Relaxed structures from a DFT study of Cl substituting for Si at the (103)[010] symmetric tilt grain boundary in C11b WSi2

They can include metastable forms and reference structures, such as a clean host or a free molecule. Learned potentials proposed many of the starting structures, and made any amorphous part.

A periodic cell (ClSi53W27), relaxed in r2SCAN:
81
Lattice="9.6348 0 0 0 9.6348 0 4.8174 4.8174 11.7056" pbc="T T T"
W 9.634 3.213 0.007
W 9.634 6.425 0.008
W 3.211 9.636 0.007
W 6.423 9.636 0.007
Si 4.817 1.601 1.298
Si 1.683 1.686 1.268
Si 7.95 1.686 1.269
Si 1.599 4.819 1.299
Si 4.817 4.819 1.284
Si 8.035 4.819 1.298
Si 1.684 7.952 1.269
Si 4.817 8.037 1.298
Si 7.95 7.952 1.268
Cl 9.634 9.636 2.385
Si 3.228 3.23 2.619
Si 6.406 3.23 2.619
Si 9.634 3.195 2.628
Si 3.228 6.408 2.62
Si 6.406 6.408 2.619
Si 9.635 6.443 2.628
Si 3.193 9.636 2.628
Si 6.441 9.637 2.628
W 1.644 1.645 3.927
W 4.816 1.606 3.905
W 7.988 1.648 3.928
W 4.817 4.819 3.909
W 8.03 4.82 3.905
W 11.239 4.818 3.905
W 1.646 7.99 3.929
W 4.818 8.032 3.905
W 7.991 7.992 3.927
Si 3.202 3.204 5.199
Si 6.432 3.204 5.2
Si 9.634 3.216 5.203
Si 3.202 6.434 5.2
Si 6.432 6.434 5.199
Si 9.634 6.422 5.203
Si 3.214 9.636 5.203
Si 6.42 9.637 5.203
Si 9.635 9.636 5.208
Si 4.818 4.818 6.516
Si 8.023 4.819 6.517
Si 11.246 4.818 6.517
Si 4.818 8.025 6.517
Si 8.026 8.027 6.513
Si 11.244 8.027 6.513
Si 4.817 11.248 6.517
Si 8.025 11.245 6.512
Si 11.243 11.245 6.513
W 3.214 3.215 7.809
W 6.421 3.215 7.809
W 9.634 3.22 7.815
W 3.214 6.422 7.809
W 6.421 6.422 7.809
W 9.634 6.417 7.815
W 3.219 9.637 7.815
W 6.416 9.636 7.815
W 9.634 9.636 7.791
Si 4.817 4.819 9.095
Si 8.031 4.819 9.094
Si 11.238 4.819 9.094
Si 4.817 8.033 9.094
Si 8.025 8.028 9.085
Si 11.243 8.028 9.085
Si 4.817 11.24 9.094
Si 8.025 11.245 9.086
Si 11.243 11.245 9.085
Si 6.416 6.418 10.412
Si 9.635 6.429 10.413
Si 12.854 6.417 10.411
Si 6.428 9.636 10.413
Si 9.635 9.636 10.397
Si 12.841 9.636 10.413
Si 9.635 12.842 10.413
Si 6.415 12.855 10.411
Si 12.853 12.855 10.412
W 4.817 4.819 11.688
W 8.039 8.041 11.694
W 11.23 8.041 11.694
W 8.039 11.232 11.694
W 11.23 11.232 11.694

A periodic cell (ClSi139W70), relaxed in r2SCAN with the first 15 atoms held:
210
Lattice="8.029 -6.1993 0 8.029 6.1993 0 0 0 28.3494" pbc="T T T"
Si 8.029 -5.702 0
W 6.423 -3.681 0
W 9.635 -3.681 0
Si 4.817 -1.635 0
Si 8.029 -1.635 0
Si 11.241 -1.635 0
Si 3.212 0.497 0
Si 6.423 0.497 0
Si 9.635 0.497 0
Si 12.846 0.497 0
W 4.817 2.518 0
W 8.029 2.518 0
W 11.241 2.518 0
Si 6.423 4.564 0
Si 9.635 4.564 0
Si 8.029 -4.107 2.026
Si 3.212 -2.025 2.023
Si 6.424 -2.025 2.023
Si 9.635 -2.025 2.023
Si 12.846 -2.025 2.023
W 1.606 0.031 2.037
W 4.817 0.031 2.038
W 8.029 0.031 2.038
W 11.24 0.031 2.038
W 14.452 0.031 2.038
Si 3.212 2.093 2.026
Si 6.423 2.092 2.026
Si 9.635 2.093 2.025
Si 12.847 2.092 2.026
Si 8.029 4.175 2.023
W 4.817 -2.452 4.045
W 8.029 -2.452 4.046
W 11.241 -2.452 4.046
Si 3.211 -0.396 4.043
Si 6.424 -0.397 4.043
Si 9.635 -0.397 4.043
Si 12.846 -0.397 4.043
W 6.424 3.747 4.045
W 9.635 3.747 4.044
Si 8.029 5.803 4.043
Si 6.423 -4.512 4.057
Si 9.635 -4.512 4.057
Si 4.818 1.687 4.057
Si 8.03 1.687 4.057
Si 11.24 1.687 4.057
W 8.029 -4.944 6.067
Si 6.423 -2.885 6.057
Si 9.635 -2.884 6.057
Si 1.606 -0.806 6.077
Si 4.818 -0.806 6.074
Si 8.029 -0.805 6.077
Si 11.241 -0.805 6.077
Si 14.452 -0.806 6.074
W 3.212 1.255 6.067
W 6.423 1.253 6.066
W 9.634 1.253 6.066
W 12.846 1.253 6.066
Si 4.817 3.314 6.057
Si 8.03 3.314 6.054
Si 11.239 3.314 6.054
Si 4.809 -3.296 8.092
Si 8.027 -3.297 8.097
Si 11.242 -3.297 8.097
W 3.216 -1.238 8.079
W 6.42 -1.239 8.084
W 9.635 -1.237 8.086
W 12.849 -1.239 8.084
Si 1.606 0.823 8.08
Si 4.817 0.821 8.077
Si 8.029 0.821 8.08
Si 11.24 0.82 8.08
Si 14.452 0.821 8.077
Si 6.432 2.903 8.092
Si 9.635 2.9 8.097
W 8.025 4.962 8.079
Si 8.038 -5.799 10.116
W 6.418 -3.729 10.104
W 9.635 -3.722 10.101
Si 4.816 -1.669 10.099
Si 8.034 -1.666 10.105
Si 11.235 -1.666 10.105
Si 3.202 0.4 10.116
Si 6.426 0.414 10.111
Si 9.634 0.416 10.114
Si 12.844 0.414 10.111
W 4.823 2.47 10.104
W 8.031 2.471 10.107
W 11.239 2.471 10.107
Si 6.424 4.53 10.099
Si 9.634 4.527 10.093
Si 7.975 -4.109 12.078
Si 3.212 -2.087 12.135
Si 6.404 -2.061 12.131
Si 12.865 -2.061 12.131
W 1.606 -0.042 12.073
W 4.803 -0.024 12.131
W 8.028 -0.002 12.105
W 11.241 -0.003 12.105
W 14.466 -0.024 12.131
Si 6.422 2.032 12.144
Si 9.634 2.031 12.148
Si 12.847 2.032 12.144
Si 3.265 2.09 12.079
Si 8.028 4.112 12.135
Si 9.634 -2.106 12.186
Cl 9.634 -4.921 14.175
Si 6.47 -4.55 14.175
W 4.823 -2.535 14.175
W 7.968 -2.425 14.175
W 11.302 -2.424 14.175
Si 3.318 -0.552 14.175
Si 6.455 -0.482 14.175
Si 9.635 -0.464 14.175
Si 12.814 -0.482 14.175
Si 4.77 1.649 14.175
Si 8.022 1.634 14.175
Si 11.248 1.634 14.175
W 6.418 3.664 14.175
W 9.635 3.715 14.175
Si 7.922 5.647 14.175
Si 3.213 -2.087 16.215
Si 6.405 -2.061 16.219
Si 9.635 -2.106 16.164
Si 12.865 -2.061 16.219
W 4.804 -0.025 16.218
W 8.029 -0.002 16.245
W 11.242 -0.002 16.245
W 14.467 -0.024 16.219
Si 6.422 2.031 16.206
Si 9.635 2.031 16.202
Si 12.847 2.032 16.206
Si 8.028 4.112 16.215
Si 7.975 -4.109 16.271
W 1.607 -0.042 16.277
Si 3.265 2.09 16.271
Si 8.039 -5.799 18.233
W 6.418 -3.729 18.245
W 9.635 -3.722 18.249
Si 8.034 -1.666 18.245
Si 11.235 -1.666 18.245
Si 3.202 0.4 18.233
Si 6.426 0.414 18.238
Si 9.635 0.416 18.236
Si 12.844 0.414 18.239
W 4.823 2.47 18.245
W 8.031 2.471 18.243
W 11.239 2.471 18.243
Si 4.816 -1.67 18.251
Si 6.425 4.53 18.251
Si 9.635 4.527 18.257
Si 4.809 -3.296 20.258
Si 8.027 -3.297 20.253
Si 11.243 -3.297 20.253
W 3.216 -1.238 20.271
W 6.421 -1.239 20.265
W 9.635 -1.237 20.264
W 12.849 -1.239 20.266
Si 1.606 0.823 20.27
Si 4.817 0.821 20.273
Si 8.03 0.82 20.27
Si 11.24 0.82 20.27
Si 14.453 0.821 20.273
Si 6.432 2.903 20.258
Si 9.635 2.9 20.252
W 8.025 4.962 20.271
W 8.029 -4.944 22.283
Si 6.423 -2.885 22.293
Si 9.635 -2.884 22.293
Si 1.606 -0.805 22.273
Si 4.818 -0.805 22.275
Si 8.029 -0.805 22.273
Si 11.241 -0.805 22.273
Si 14.452 -0.806 22.275
W 3.212 1.255 22.283
W 6.423 1.253 22.284
W 9.635 1.253 22.284
W 12.846 1.253 22.284
Si 4.818 3.314 22.293
Si 8.03 3.315 22.296
Si 11.239 3.315 22.296
Si 6.423 -4.512 24.293
Si 9.635 -4.512 24.293
W 4.817 -2.452 24.305
W 8.029 -2.452 24.304
W 11.241 -2.452 24.304
Si 3.211 -0.396 24.307
Si 6.424 -0.397 24.307
Si 9.635 -0.397 24.307
Si 12.846 -0.397 24.307
Si 4.818 1.688 24.293
Si 8.03 1.687 24.293
Si 11.24 1.687 24.293
W 6.423 3.747 24.305
W 9.635 3.747 24.305
Si 8.029 5.803 24.307
Si 8.029 -4.107 26.324
Si 3.212 -2.025 26.327
Si 6.424 -2.024 26.327
Si 9.635 -2.025 26.327
Si 12.846 -2.024 26.327
W 1.605 0.032 26.312
W 4.817 0.031 26.311
W 8.028 0.031 26.312
W 11.24 0.031 26.312
W 14.451 0.032 26.311
Si 3.212 2.093 26.324
Si 6.423 2.092 26.324
Si 9.635 2.093 26.324
Si 12.847 2.093 26.324
Si 8.029 4.175 26.327

A periodic cell (ClSi139W70), relaxed in r2SCAN with the first 15 atoms held:
210
Lattice="8.029 -6.1993 0 8.029 6.1993 0 0 0 28.3494" pbc="T T T"
Si 8.029 -5.702 0
W 6.423 -3.681 0
W 9.635 -3.681 0
Si 4.817 -1.635 0
Si 8.029 -1.635 0
Si 11.241 -1.635 0
Si 3.212 0.497 0
Si 6.423 0.497 0
Si 9.635 0.497 0
Si 12.846 0.497 0
W 4.817 2.518 0
W 8.029 2.518 0
W 11.241 2.518 0
Si 6.423 4.564 0
Si 9.635 4.564 0
Si 8.029 -4.106 2.025
Si 3.212 -2.025 2.022
Si 6.424 -2.025 2.022
Si 9.635 -2.025 2.022
Si 12.847 -2.025 2.022
W 1.606 0.031 2.037
W 4.817 0.032 2.036
W 8.029 0.032 2.036
W 11.24 0.032 2.036
W 14.452 0.032 2.035
Si 3.212 2.093 2.025
Si 6.424 2.093 2.025
Si 9.635 2.093 2.025
Si 12.847 2.093 2.025
Si 8.03 4.175 2.022
W 4.817 -2.452 4.044
W 8.029 -2.451 4.042
W 11.241 -2.451 4.042
Si 3.211 -0.397 4.043
Si 6.423 -0.396 4.042
Si 9.635 -0.396 4.041
Si 12.847 -0.396 4.042
W 6.424 3.748 4.044
W 9.635 3.747 4.045
Si 8.03 5.803 4.043
Si 6.425 -4.512 4.056
Si 9.635 -4.512 4.056
Si 4.817 1.688 4.056
Si 8.029 1.688 4.056
Si 11.242 1.688 4.056
W 8.03 -4.945 6.064
Si 6.424 -2.884 6.055
Si 9.635 -2.884 6.055
Si 1.606 -0.805 6.078
Si 4.816 -0.804 6.074
Si 8.028 -0.805 6.073
Si 11.242 -0.805 6.073
Si 14.454 -0.804 6.074
W 3.211 1.254 6.064
W 6.422 1.255 6.062
W 9.635 1.256 6.064
W 12.848 1.255 6.062
Si 4.817 3.315 6.055
Si 8.03 3.316 6.057
Si 11.24 3.316 6.057
Si 4.82 -3.294 8.094
Si 8.028 -3.298 8.1
Si 11.242 -3.298 8.1
W 3.211 -1.236 8.085
W 6.419 -1.237 8.077
W 9.635 -1.236 8.071
W 12.851 -1.236 8.077
Si 1.606 0.822 8.083
Si 4.815 0.824 8.079
Si 8.027 0.823 8.074
Si 11.243 0.823 8.074
Si 14.454 0.824 8.079
Si 6.421 2.905 8.094
Si 9.635 2.903 8.099
W 8.03 4.964 8.084
Si 8.025 -5.783 10.123
W 6.419 -3.728 10.106
W 9.635 -3.731 10.111
Si 4.818 -1.67 10.104
Si 8.028 -1.663 10.092
Si 11.242 -1.663 10.092
Si 3.215 0.416 10.123
Si 6.409 0.415 10.098
Si 9.635 0.404 10.093
Si 12.86 0.415 10.098
W 4.821 2.471 10.105
W 8.023 2.472 10.098
W 11.246 2.472 10.098
Si 6.423 4.53 10.104
Si 9.635 4.535 10.105
Si 8.023 -4.163 12.149
Si 3.223 -2.067 12.142
Si 6.429 -2.072 12.145
Si 9.635 -2.122 12.131
Si 12.841 -2.072 12.145
W 1.606 -0.024 12.135
W 4.83 -0.015 12.119
W 8.033 0.001 12.064
W 11.237 0.001 12.065
W 14.44 -0.015 12.119
Si 3.218 2.037 12.149
Si 9.634 2.079 12.088
Si 8.017 4.132 12.142
Si 6.426 2.035 12.152
Si 12.843 2.035 12.153
Cl 9.634 -0.1 14.008
Si 6.434 -4.535 14.177
Si 9.635 -4.55 14.181
W 4.824 -2.474 14.178
W 8.012 -2.546 14.166
W 11.258 -2.546 14.166
Si 3.213 -0.472 14.18
Si 6.449 -0.465 14.183
Si 12.82 -0.465 14.183
Si 4.807 1.664 14.177
Si 7.997 1.701 14.201
Si 11.272 1.701 14.201
W 6.416 3.725 14.178
W 9.634 3.689 14.167
Si 8.028 5.727 14.18
Si 8.034 -4.144 16.205
Si 3.209 -2.075 16.214
Si 6.432 -2.064 16.212
Si 12.838 -2.064 16.212
Si 9.635 -2.039 16.182
W 1.606 -0.018 16.23
W 4.803 -0.009 16.219
W 14.468 -0.01 16.219
Si 6.407 2.047 16.216
Si 9.635 2.012 16.222
Si 12.863 2.048 16.215
Si 3.207 2.055 16.205
Si 8.032 4.124 16.214
W 7.978 0.012 16.315
W 11.293 0.012 16.315
Si 8.029 -5.779 18.228
W 6.42 -3.727 18.248
W 9.635 -3.713 18.232
Si 4.814 -1.668 18.244
Si 3.212 0.42 18.228
Si 6.42 0.41 18.244
Si 12.849 0.41 18.243
W 4.821 2.472 18.248
Si 6.426 4.531 18.244
Si 9.635 4.531 18.245
Si 8.029 -1.66 18.255
Si 11.24 -1.66 18.255
Si 9.635 0.4 18.25
W 8.032 2.476 18.251
W 11.238 2.477 18.251
Si 4.817 -3.295 20.251
Si 8.029 -3.293 20.25
Si 11.241 -3.293 20.25
W 3.21 -1.232 20.268
W 6.415 -1.234 20.275
W 9.635 -1.236 20.285
W 12.855 -1.235 20.275
Si 1.606 0.828 20.264
Si 4.816 0.826 20.268
Si 8.028 0.823 20.273
Si 11.241 0.823 20.273
Si 14.454 0.826 20.268
Si 6.423 2.905 20.251
Si 9.635 2.902 20.25
W 8.031 4.968 20.268
W 8.03 -4.943 22.286
Si 6.422 -2.883 22.292
Si 9.635 -2.883 22.294
Si 1.606 -0.802 22.271
Si 4.816 -0.803 22.274
Si 8.027 -0.804 22.276
Si 11.242 -0.804 22.276
Si 14.454 -0.803 22.274
W 3.21 1.256 22.286
W 6.422 1.256 22.288
W 9.635 1.257 22.289
W 12.847 1.256 22.288
Si 4.818 3.316 22.292
Si 8.029 3.317 22.291
Si 11.24 3.317 22.291
Si 6.424 -4.511 24.292
Si 9.635 -4.511 24.293
W 4.816 -2.451 24.307
W 8.028 -2.451 24.309
W 11.241 -2.451 24.309
Si 3.211 -0.396 24.306
Si 6.422 -0.396 24.307
Si 9.635 -0.396 24.308
Si 12.847 -0.396 24.307
Si 4.817 1.688 24.292
Si 8.028 1.688 24.293
Si 11.241 1.688 24.293
W 6.424 3.749 24.307
W 9.635 3.749 24.306
Si 8.029 5.804 24.306
Si 8.029 -4.106 26.324
Si 3.212 -2.025 26.326
Si 6.423 -2.025 26.326
Si 9.635 -2.025 26.326
Si 12.847 -2.025 26.326
W 1.605 0.032 26.314
W 4.816 0.032 26.314
W 8.028 0.032 26.315
W 11.24 0.032 26.316
W 14.451 0.032 26.314
Si 3.212 2.093 26.324
Si 6.423 2.093 26.323
Si 9.635 2.093 26.323
Si 12.846 2.093 26.323
Si 8.029 4.175 26.326

A periodic cell (ClSi139W70), relaxed in r2SCAN with the first 15 atoms held:
210
Lattice="8.029 -6.1993 0 8.029 6.1993 0 0 0 28.3494" pbc="T T T"
Si 8.029 -5.702 0
W 6.423 -3.681 0
W 9.635 -3.681 0
Si 4.817 -1.635 0
Si 8.029 -1.635 0
Si 11.241 -1.635 0
Si 3.212 0.497 0
Si 6.423 0.497 0
Si 9.635 0.497 0
Si 12.846 0.497 0
W 4.817 2.518 0
W 8.029 2.518 0
W 11.241 2.518 0
Si 6.423 4.564 0
Si 9.635 4.564 0
Si 8.028 -4.105 2.025
Si 3.211 -2.024 2.022
Si 6.422 -2.023 2.022
Si 9.634 -2.023 2.021
Si 12.847 -2.023 2.022
W 1.604 0.033 2.038
W 4.816 0.033 2.038
W 8.027 0.032 2.038
W 11.239 0.032 2.039
W 14.45 0.033 2.038
Si 3.211 2.094 2.025
Si 6.423 2.094 2.025
Si 9.634 2.094 2.026
Si 12.846 2.094 2.025
Si 8.029 4.175 2.022
W 4.815 -2.45 4.044
W 8.029 -2.449 4.046
W 11.239 -2.449 4.046
Si 3.209 -0.393 4.041
Si 6.421 -0.395 4.042
Si 9.634 -0.394 4.043
Si 12.847 -0.395 4.042
W 6.424 3.749 4.044
W 9.634 3.748 4.046
Si 8.03 5.806 4.041
Si 6.423 -4.51 4.056
Si 9.634 -4.51 4.057
Si 4.817 1.689 4.056
Si 8.029 1.69 4.058
Si 11.239 1.69 4.058
W 8.028 -4.939 6.064
Si 6.421 -2.883 6.054
Si 9.634 -2.877 6.055
Si 1.605 -0.803 6.076
Si 4.806 -0.799 6.07
Si 8.025 -0.799 6.072
Si 11.243 -0.799 6.072
Si 14.462 -0.799 6.07
W 3.211 1.26 6.063
W 6.42 1.257 6.069
W 9.634 1.253 6.072
W 12.848 1.257 6.068
Si 4.818 3.317 6.054
Si 8.028 3.317 6.058
Si 11.24 3.317 6.058
Si 4.811 -3.294 8.098
Si 8.035 -3.302 8.1
Si 11.233 -3.302 8.1
W 3.21 -1.234 8.085
W 6.41 -1.229 8.072
W 9.634 -1.232 8.091
W 12.858 -1.229 8.072
Si 1.605 0.826 8.081
Si 4.814 0.829 8.079
Si 8.03 0.829 8.083
Si 11.238 0.829 8.083
Si 14.454 0.829 8.079
Si 6.428 2.906 8.098
Si 9.634 2.91 8.103
W 8.029 4.965 8.085
Si 7.95 -1.615 10.036
Si 11.317 -1.615 10.037
Si 8.036 -5.781 10.114
W 6.428 -3.72 10.115
W 9.634 -3.733 10.095
Si 4.813 -1.667 10.108
Si 3.203 0.418 10.114
Si 6.409 0.433 10.114
Si 9.634 0.414 10.132
Si 12.859 0.433 10.114
W 4.811 2.479 10.115
W 8.03 2.482 10.109
W 11.238 2.482 10.109
Si 6.426 4.532 10.108
Si 9.634 4.533 10.11
Cl 9.633 -2.184 11.946
W 1.605 0.003 12.134
W 4.816 -0.027 12.117
W 7.978 0.046 12.116
W 11.29 0.046 12.116
W 14.452 -0.027 12.117
Si 7.949 -4.223 12.197
Si 3.212 -2.073 12.153
Si 6.443 -2.075 12.156
Si 12.825 -2.075 12.156
Si 3.29 1.977 12.198
Si 6.435 2.044 12.155
Si 12.833 2.044 12.155
Si 9.634 2.05 12.156
Si 8.027 4.127 12.153
Si 6.396 -4.563 14.2
Si 9.635 -4.528 14.184
W 4.816 -2.499 14.18
W 7.993 -2.514 14.235
W 11.278 -2.514 14.237
Si 3.212 -0.474 14.184
Si 6.426 -0.472 14.185
Si 9.635 -0.494 14.232
Si 12.843 -0.472 14.185
Si 4.845 1.636 14.201
Si 8.021 1.647 14.18
Si 11.249 1.647 14.18
W 6.425 3.701 14.18
W 9.635 3.707 14.183
Si 8.028 5.726 14.183
Si 8.025 -4.161 16.212
Si 3.215 -2.072 16.213
Si 6.434 -2.09 16.212
Si 9.635 -2.084 16.235
Si 12.836 -2.09 16.212
W 1.607 -0.014 16.234
W 4.827 -0.02 16.231
W 14.446 -0.02 16.23
Si 3.217 2.038 16.212
Si 6.436 2.039 16.218
Si 9.635 2.038 16.21
Si 12.835 2.039 16.218
Si 8.027 4.127 16.213
W 8.037 -0.009 16.252
W 11.235 -0.009 16.253
Si 8.027 -5.788 18.236
W 6.419 -3.733 18.248
W 9.635 -3.737 18.249
Si 4.819 -1.674 18.25
Si 3.215 0.411 18.236
Si 6.424 0.412 18.241
Si 9.635 0.408 18.244
Si 12.847 0.411 18.241
W 4.824 2.466 18.248
W 8.031 2.47 18.244
W 11.24 2.47 18.244
Si 6.423 4.525 18.25
Si 9.635 4.528 18.247
Si 8.03 -1.674 18.254
Si 11.241 -1.674 18.254
Si 4.817 -3.301 20.252
Si 8.029 -3.302 20.251
Si 11.241 -3.303 20.252
W 3.213 -1.24 20.266
W 6.423 -1.24 20.268
W 9.636 -1.239 20.27
W 12.848 -1.24 20.268
Si 1.606 0.819 20.27
Si 4.818 0.819 20.271
Si 8.03 0.82 20.272
Si 11.241 0.819 20.271
Si 14.453 0.819 20.271
Si 6.425 2.898 20.253
Si 9.636 2.902 20.252
W 8.03 4.96 20.266
W 8.029 -4.947 22.285
Si 6.424 -2.887 22.293
Si 9.635 -2.887 22.294
Si 1.607 -0.807 22.273
Si 4.818 -0.807 22.274
Si 8.029 -0.807 22.275
Si 11.242 -0.807 22.275
Si 14.453 -0.807 22.274
W 3.212 1.252 22.285
W 6.424 1.252 22.284
W 9.635 1.252 22.284
W 12.846 1.253 22.284
Si 4.818 3.313 22.293
Si 8.03 3.313 22.293
Si 11.241 3.313 22.293
Si 6.424 -4.513 24.292
Si 9.636 -4.514 24.292
W 4.818 -2.453 24.305
W 8.029 -2.453 24.305
W 11.241 -2.453 24.305
Si 3.212 -0.398 24.306
Si 6.424 -0.398 24.307
Si 9.636 -0.398 24.307
Si 12.847 -0.398 24.307
Si 4.818 1.686 24.292
Si 8.03 1.686 24.293
Si 11.241 1.687 24.293
W 6.424 3.746 24.305
W 9.636 3.746 24.305
Si 8.03 5.802 24.306
Si 8.03 -4.108 26.323
Si 3.213 -2.025 26.326
Si 6.424 -2.025 26.326
Si 9.636 -2.026 26.326
Si 12.847 -2.026 26.326
W 1.607 0.031 26.312
W 4.818 0.031 26.312
W 8.03 0.03 26.312
W 11.241 0.031 26.313
W 14.453 0.031 26.312
Si 3.212 2.092 26.323
Si 6.424 2.092 26.324
Si 9.636 2.092 26.324
Si 12.847 2.092 26.324
Si 8.03 4.174 26.326

A periodic cell (ClSi139W70), relaxed in r2SCAN with the first 15 atoms held:
210
Lattice="8.029 -6.1993 0 8.029 6.1993 0 0 0 28.3494" pbc="T T T"
Si 8.029 -5.702 0
W 6.423 -3.681 0
W 9.635 -3.681 0
Si 4.817 -1.635 0
Si 8.029 -1.635 0
Si 11.241 -1.635 0
Si 3.212 0.497 0
Si 6.423 0.497 0
Si 9.635 0.497 0
Si 12.846 0.497 0
W 4.817 2.518 0
W 8.029 2.518 0
W 11.241 2.518 0
Si 6.423 4.564 0
Si 9.635 4.564 0
Si 8.029 -4.105 2.026
Si 3.211 -2.022 2.023
Si 6.423 -2.022 2.023
Si 9.635 -2.022 2.023
Si 12.846 -2.022 2.023
W 1.605 0.033 2.041
W 4.816 0.033 2.042
W 8.028 0.031 2.042
W 11.239 0.033 2.042
W 14.451 0.033 2.041
Si 3.211 2.094 2.026
Si 6.423 2.094 2.026
Si 9.634 2.094 2.026
Si 12.846 2.094 2.026
Si 8.029 4.176 2.023
W 4.818 -2.45 4.048
W 11.24 -2.45 4.048
Si 3.211 -0.394 4.044
Si 6.423 -0.394 4.045
Si 9.634 -0.394 4.045
Si 12.847 -0.394 4.044
W 6.424 3.749 4.049
W 9.634 3.749 4.049
Si 8.029 5.807 4.045
Si 6.423 -4.51 4.058
Si 9.635 -4.51 4.058
W 8.029 -2.451 4.051
Si 4.817 1.69 4.058
Si 8.029 1.69 4.06
Si 11.241 1.69 4.058
W 8.029 -4.942 6.074
Si 6.422 -2.88 6.056
Si 9.635 -2.88 6.057
Si 1.605 -0.802 6.077
Si 4.816 -0.8 6.074
Si 8.029 -0.801 6.078
Si 11.242 -0.8 6.074
Si 14.452 -0.802 6.078
W 3.211 1.257 6.07
W 6.423 1.255 6.073
W 9.635 1.255 6.074
W 12.847 1.257 6.071
Si 4.817 3.318 6.057
Si 8.028 3.317 6.059
Si 11.24 3.318 6.057
Si 4.815 -3.295 8.094
Si 8.029 -3.292 8.099
Si 11.242 -3.295 8.094
W 3.214 -1.234 8.083
W 6.42 -1.234 8.088
W 9.637 -1.234 8.088
W 12.843 -1.234 8.084
Si 1.606 0.829 8.084
Si 4.817 0.827 8.082
Si 8.029 0.829 8.082
Si 11.241 0.827 8.082
Si 14.451 0.829 8.084
Si 6.421 2.905 8.102
Si 9.637 2.905 8.103
W 8.029 4.962 8.096
Si 8.029 -5.843 10.098
W 6.432 -3.717 10.126
W 9.625 -3.718 10.126
Si 4.805 -1.66 10.092
Si 11.252 -1.66 10.092
Si 8.028 -1.636 10.083
Si 3.209 0.406 10.114
Si 6.416 0.426 10.116
Si 9.641 0.426 10.116
Si 12.848 0.406 10.114
W 4.802 2.473 10.113
W 8.028 2.465 10.118
W 11.255 2.473 10.113
Si 6.41 4.522 10.107
Si 9.647 4.522 10.107
Cl 8.028 -3.976 12.102
Si 3.205 -2.065 12.145
Si 12.852 -2.065 12.145
Si 6.331 -1.973 12.124
Si 9.726 -1.974 12.125
W 1.664 -0.052 12.123
W 14.393 -0.052 12.123
W 4.818 0.016 12.115
W 8.028 -0.014 12.13
W 11.238 0.015 12.114
Si 3.2 2.044 12.149
Si 12.856 2.044 12.149
Si 6.418 2.052 12.146
Si 9.639 2.052 12.146
Si 8.028 4.132 12.152
Si 6.399 -4.61 14.232
Si 9.658 -4.61 14.232
W 4.824 -2.505 14.169
W 8.029 -2.515 14.154
W 11.234 -2.505 14.169
Si 3.209 -0.483 14.189
Si 6.429 -0.476 14.186
Si 9.628 -0.476 14.186
Si 12.849 -0.483 14.189
Si 4.815 1.649 14.176
Si 11.243 1.65 14.176
Si 8.029 1.658 14.181
W 6.428 3.701 14.184
W 9.63 3.701 14.184
Si 8.029 5.77 14.187
Si 8.029 -4.186 16.211
Si 3.211 -2.078 16.21
Si 6.433 -2.087 16.2
Si 9.625 -2.087 16.2
Si 12.847 -2.078 16.21
W 4.82 -0.018 16.218
W 8.03 -0.022 16.224
W 11.24 -0.018 16.219
Si 3.212 2.032 16.214
Si 6.424 2.038 16.207
Si 9.634 2.038 16.207
Si 12.846 2.032 16.214
Si 8.029 4.119 16.212
W 1.603 -0.028 16.263
W 14.456 -0.028 16.264
Si 8.029 -5.793 18.25
W 6.423 -3.734 18.237
W 9.635 -3.734 18.237
Si 4.82 -1.677 18.243
Si 8.029 -1.678 18.243
Si 11.238 -1.677 18.243
Si 3.215 0.405 18.239
Si 6.425 0.406 18.231
Si 9.633 0.406 18.231
Si 12.844 0.405 18.239
W 4.817 2.462 18.234
W 8.029 2.459 18.237
W 11.242 2.462 18.234
Si 6.424 4.518 18.255
Si 9.635 4.518 18.255
Si 4.818 -3.303 20.247
Si 8.029 -3.302 20.247
Si 11.241 -3.303 20.247
Si 6.423 2.895 20.248
Si 9.636 2.895 20.248
W 3.215 -1.242 20.262
W 6.424 -1.242 20.258
W 9.635 -1.241 20.259
W 12.844 -1.243 20.262
Si 1.608 0.817 20.27
Si 4.819 0.817 20.267
Si 8.029 0.817 20.266
Si 11.24 0.817 20.267
Si 14.451 0.817 20.27
W 8.029 4.956 20.266
W 8.029 -4.948 22.279
Si 6.423 -2.888 22.289
Si 9.635 -2.888 22.289
Si 1.607 -0.808 22.272
Si 4.819 -0.808 22.271
Si 8.029 -0.808 22.27
Si 11.24 -0.808 22.271
Si 14.452 -0.808 22.272
W 3.212 1.251 22.279
W 6.423 1.25 22.279
W 9.635 1.25 22.279
W 12.846 1.251 22.279
Si 4.817 3.312 22.29
Si 8.029 3.311 22.291
Si 11.241 3.312 22.29
Si 6.424 -4.514 24.29
Si 9.635 -4.514 24.29
W 4.818 -2.454 24.301
W 8.029 -2.454 24.3
W 11.241 -2.454 24.301
Si 3.212 -0.398 24.304
Si 6.424 -0.398 24.304
Si 9.635 -0.398 24.304
Si 12.846 -0.398 24.304
Si 4.818 1.686 24.29
Si 8.03 1.686 24.29
Si 11.241 1.686 24.29
W 6.423 3.745 24.302
W 9.635 3.745 24.302
Si 8.03 5.801 24.304
Si 8.03 -4.108 26.322
Si 3.212 -2.025 26.325
Si 6.424 -2.025 26.325
Si 9.635 -2.025 26.325
Si 12.847 -2.025 26.325
W 1.606 0.03 26.309
W 4.817 0.03 26.309
W 8.029 0.03 26.309
W 11.241 0.03 26.309
W 14.453 0.03 26.309
Si 3.212 2.091 26.322
Si 6.424 2.091 26.322
Si 9.635 2.091 26.322
Si 12.847 2.091 26.322
Si 8.03 4.174 26.325
